Relaxed structures from a DFT study of B on Si's site next to interstitial F in SiO2 (P3221)

They can include metastable forms, forms that only their symmetry keeps from distorting, and reference structures, such as a clean host or a free molecule. Many lattices were held, and may come from another functional. Learned potentials proposed many of the starting structures, and made any amorphous part.

A supercell with the defect (1 B, 1 F, 48 O and 23 Si atoms, charge -1, net moment 1 μB), relaxed in r2SCAN:
73
Lattice="0 -8.5203 -5.416 0 8.5203 -5.416 9.8384 0 -5.416" pbc="T T T"
O 8.245 0.663 -13.65
O 8.681 3.193 -13.381
O 6.338 -1.164 -13.301
Si 9.683 -4.272 -12.63
Si 7.222 -0.02 -12.613
Si 9.583 4.291 -12.619
O 8.782 -3.113 -11.965
O 6.254 1.121 -11.985
O 8.629 5.391 -11.967
O 5.57 3.612 -11.481
O 3.29 -0.619 -11.441
O 8.126 -0.625 -11.415
Si 8.701 6.625 -10.873
Si 3.825 -2.002 -10.801
Si 8.691 -1.997 -10.8
Si 6.175 2.266 -10.848
O 7.636 2.606 -10.252
O 7.69 -6.177 -10.24
O 2.76 2.497 -10.158
O 5.264 -1.706 -10.136
O 2.814 -2.528 -9.652
O 7.711 -2.505 -9.623
O 0.319 1.725 -9.646
O 5.217 1.738 -9.65
O 7.882 5.605 -9.54
Si 6.402 6.316 -9.171
Si 8.573 2.041 -9.057
Si 8.685 -6.542 -9.026
Si 1.336 -2.312 -9.024
Si 6.284 -2.157 -8.963
Si 3.769 2.022 -8.989
O 7.878 0.69 -8.526
O 5.777 4.942 -8.42
O 0.844 -3.693 -8.343
O 5.761 -3.512 -8.273
O 3.25 0.656 -8.3
O 3.898 -5.344 -8.049
O 1.401 -1.176 -7.872
O 6.351 -0.98 -7.859
O 8.726 3.119 -7.862
O 3.88 3.176 -7.873
B 6.897 0.26 -7.677
Si 4.736 -4.224 -7.261
Si 4.883 4.306 -7.274
Si 2.291 -0.028 -7.186
O 6.353 1.059 -6.717
O 1.443 -7.369 -6.581
O 3.709 -3.145 -6.648
O 1.291 1.079 -6.57
F 8.962 -0.7 -6.545
O 3.944 5.396 -6.531
O 5.818 3.59 -6.152
O 0.663 3.582 -6.064
O 0.746 -4.914 -6.031
O 3.193 -0.658 -6.001
Si 6.266 2.161 -5.553
Si 1.309 -6.282 -5.398
Si 3.718 -2.082 -5.421
Si 1.199 2.209 -5.419
O 5.166 -1.941 -4.805
O 7.428 -1.068 -4.792
O 2.668 2.43 -4.794
O 0.348 6.679 -4.768
O 0.307 -1.732 -4.745
O 5.18 1.695 -4.445
O 2.709 -2.622 -4.282
O 0.195 1.711 -4.251
Si 3.778 1.983 -3.709
Si 1.304 -2.27 -3.59
O 0.747 -3.604 -2.894
O 3.34 0.64 -2.936
O 1.495 -1.131 -2.477
Si 2.388 0.007 -1.794

A supercell with the defect (1 B, 1 F, 48 O and 23 Si atoms, charge -1, net moment 1 μB), relaxed in HSE06:
73
Lattice="0 -8.5203 -5.416 0 8.5203 -5.416 9.8384 0 -5.416" pbc="T T T"
O 8.231 0.677 -13.655
O 8.694 3.202 -13.397
O 6.341 -1.158 -13.302
Si 9.691 -4.275 -12.625
Si 7.226 -0.02 -12.616
Si 9.592 4.288 -12.619
O 8.789 -3.124 -11.956
O 6.263 1.109 -11.97
O 8.636 5.368 -11.947
O 3.286 -0.634 -11.452
O 5.584 3.599 -11.498
O 8.142 -0.632 -11.437
Si 8.695 6.605 -10.862
Si 3.817 -2.009 -10.803
Si 8.689 -2 -10.805
Si 6.174 2.26 -10.847
O 7.675 -6.17 -10.236
O 7.625 2.603 -10.238
O 5.245 -1.705 -10.128
O 2.743 2.494 -10.143
O 2.8 -2.534 -9.664
O 0.301 1.717 -9.659
O 5.202 1.745 -9.661
O 7.695 -2.492 -9.64
O 7.869 5.603 -9.543
Si 6.397 6.32 -9.166
Si 8.573 2.045 -9.055
Si 8.677 -6.535 -9.033
Si 1.335 -2.311 -9.02
Si 6.278 -2.145 -8.968
Si 3.764 2.028 -8.987
O 7.885 0.699 -8.511
O 5.777 4.954 -8.409
O 0.853 -3.685 -8.325
O 5.773 -3.495 -8.264
O 3.257 0.667 -8.289
O 3.916 -5.326 -8.067
O 1.417 -1.17 -7.88
O 6.349 -0.964 -7.874
O 8.739 3.124 -7.869
O 3.885 3.185 -7.882
B 6.899 0.267 -7.676
Si 4.752 -4.221 -7.264
Si 4.886 4.307 -7.274
Si 2.305 -0.03 -7.185
O 6.357 1.056 -6.713
O 1.45 -7.376 -6.573
O 3.727 -3.153 -6.638
O 1.305 1.065 -6.557
F 8.958 -0.731 -6.539
O 3.948 5.386 -6.523
O 5.82 3.583 -6.163
O 0.674 3.565 -6.082
O 0.747 -4.926 -6.033
O 3.208 -0.668 -6.012
Si 6.261 2.16 -5.556
Si 1.303 -6.291 -5.396
Si 3.72 -2.087 -5.419
Si 1.199 2.2 -5.419
O 5.157 -1.938 -4.787
O 7.421 -1.084 -4.789
O 2.655 2.429 -4.779
O 0.294 -1.734 -4.738
O 0.332 6.671 -4.748
O 5.166 1.698 -4.46
O 2.695 -2.621 -4.298
O 0.184 1.712 -4.262
Si 3.778 1.993 -3.71
Si 1.301 -2.26 -3.594
O 0.75 -3.583 -2.879
O 3.352 0.662 -2.919
O 1.506 -1.109 -2.501
Si 2.395 0.012 -1.797

A supercell with the defect (1 B, 1 F, 48 O and 23 Si atoms, charge -1, net moment 1 μB), relaxed in PBEsol:
73
Lattice="0 -8.5203 -5.416 0 8.5203 -5.416 9.8384 0 -5.416" pbc="T T T"
O 8.256 0.638 -13.653
O 8.652 3.181 -13.359
O 6.322 -1.183 -13.278
Si 9.678 -4.268 -12.634
Si 7.213 -0.022 -12.609
Si 9.568 4.293 -12.618
O 8.772 -3.09 -11.99
O 6.237 1.137 -12.008
O 8.605 5.408 -11.986
O 5.57 3.636 -11.463
O 3.289 -0.593 -11.425
O 8.113 -0.602 -11.384
Si 8.698 6.631 -10.869
Si 3.834 -1.991 -10.805
Si 8.694 -1.99 -10.798
Si 6.18 2.274 -10.85
O 7.713 -6.175 -10.254
O 7.656 2.614 -10.268
O 5.287 -1.689 -10.154
O 2.782 2.512 -10.178
O 7.434 7.468 -10.172
O 2.836 -2.538 -9.642
O 7.73 -2.53 -9.611
O 0.343 1.724 -9.621
O 5.237 1.73 -9.636
O 7.91 5.606 -9.534
Si 6.413 6.316 -9.175
Si 8.576 2.034 -9.056
Si 8.691 -6.549 -9.019
Si 1.343 -2.319 -9.032
Si 6.29 -2.167 -8.966
Si 3.775 2.018 -8.99
O 7.873 0.672 -8.538
O 0.849 -3.717 -8.363
O 5.786 4.922 -8.448
O 5.749 -3.536 -8.3
O 3.247 0.638 -8.318
O 3.872 -5.367 -8.02
O 1.383 -1.188 -7.863
O 3.868 3.168 -7.858
O 6.345 -0.998 -7.842
O 8.711 3.109 -7.846
B 6.897 0.248 -7.674
Si 4.723 -4.226 -7.259
Si 4.887 4.308 -7.281
Si 2.281 -0.027 -7.189
O 3.688 -3.134 -6.663
O 6.344 1.056 -6.721
O 1.424 -7.352 -6.597
O 1.272 1.093 -6.59
O 3.94 5.415 -6.555
F 8.937 -0.672 -6.536
O 5.824 3.606 -6.142
O 0.74 -4.888 -6.012
O 3.186 -0.639 -5.987
O 0.656 3.605 -6.046
Si 6.273 2.165 -5.552
Si 1.312 -6.27 -5.395
Si 3.717 -2.075 -5.42
Si 1.2 2.217 -5.42
O 5.181 -1.931 -4.823
O 0.323 -1.716 -4.756
O 2.685 2.444 -4.815
O 0.37 6.683 -4.795
O 5.197 1.69 -4.425
O 2.725 -2.63 -4.263
O 0.213 1.7 -4.234
Si 3.776 1.974 -3.709
Si 1.302 -2.278 -3.587
O 3.322 0.611 -2.963
O 0.736 -3.632 -2.916
O 1.469 -1.153 -2.443
Si 2.373 0.006 -1.792

A supercell with the defect (1 B, 1 F, 48 O and 23 Si atoms, charge -1, net moment 1 μB), relaxed in RPBE:
73
Lattice="0 -8.5203 -5.416 0 8.5203 -5.416 9.8384 0 -5.416" pbc="T T T"
O 8.262 0.635 -13.65
O 8.641 3.185 -13.359
O 6.312 -1.189 -13.269
Si 9.671 -4.272 -12.628
Si 7.207 -0.018 -12.606
Si 9.569 4.296 -12.62
O 8.756 -3.082 -12.003
O 6.217 1.147 -12.021
O 8.607 5.433 -12.009
O 5.585 3.661 -11.454
O 3.282 -0.573 -11.406
O 8.111 -0.587 -11.37
Si 6.184 2.282 -10.852
Si 8.715 6.649 -10.876
Si 3.83 -1.986 -10.805
Si 8.697 -1.985 -10.798
O 7.733 -6.176 -10.278
O 7.674 2.608 -10.277
O 5.302 -1.69 -10.181
O 2.794 2.528 -10.19
O 7.45 7.478 -10.172
O 2.854 -2.542 -9.619
O 7.743 -2.537 -9.6
O 0.358 1.709 -9.615
O 5.245 1.733 -9.63
O 7.904 5.59 -9.537
Si 6.41 6.308 -9.173
Si 8.581 2.02 -9.051
Si 8.697 -6.551 -9.024
Si 1.349 -2.331 -9.02
Si 6.287 -2.177 -8.974
Si 3.772 2.013 -8.991
O 7.865 0.654 -8.541
O 5.763 4.906 -8.455
O 0.855 -3.742 -8.365
O 5.742 -3.562 -8.329
O 3.239 0.615 -8.344
O 3.854 -5.387 -7.989
O 1.362 -1.2 -7.841
O 6.316 -1.008 -7.836
O 3.844 3.148 -7.833
O 8.701 3.094 -7.83
B 6.868 0.248 -7.683
Si 4.72 -4.228 -7.26
Si 4.863 4.307 -7.274
Si 2.273 -0.026 -7.192
O 3.685 -3.12 -6.677
O 6.306 1.071 -6.737
O 1.422 -7.33 -6.622
O 1.265 1.108 -6.602
O 3.9 5.421 -6.567
F 8.971 -0.631 -6.524
O 5.813 3.63 -6.119
O 0.733 -4.868 -5.987
O 3.19 -0.618 -5.981
O 0.651 3.621 -6.026
Si 6.273 2.175 -5.552
Si 1.317 -6.263 -5.397
Si 3.723 -2.064 -5.425
Si 1.206 2.224 -5.415
O 5.193 -1.914 -4.836
O 0.336 -1.714 -4.764
O 2.702 2.456 -4.821
O 0.389 6.679 -4.796
O 5.22 1.69 -4.4
O 2.743 -2.638 -4.259
O 0.23 1.683 -4.218
Si 3.782 1.968 -3.702
Si 1.312 -2.287 -3.589
O 3.329 0.585 -2.98
O 0.754 -3.655 -2.926
O 1.467 -1.166 -2.432
Si 2.37 0.007 -1.795
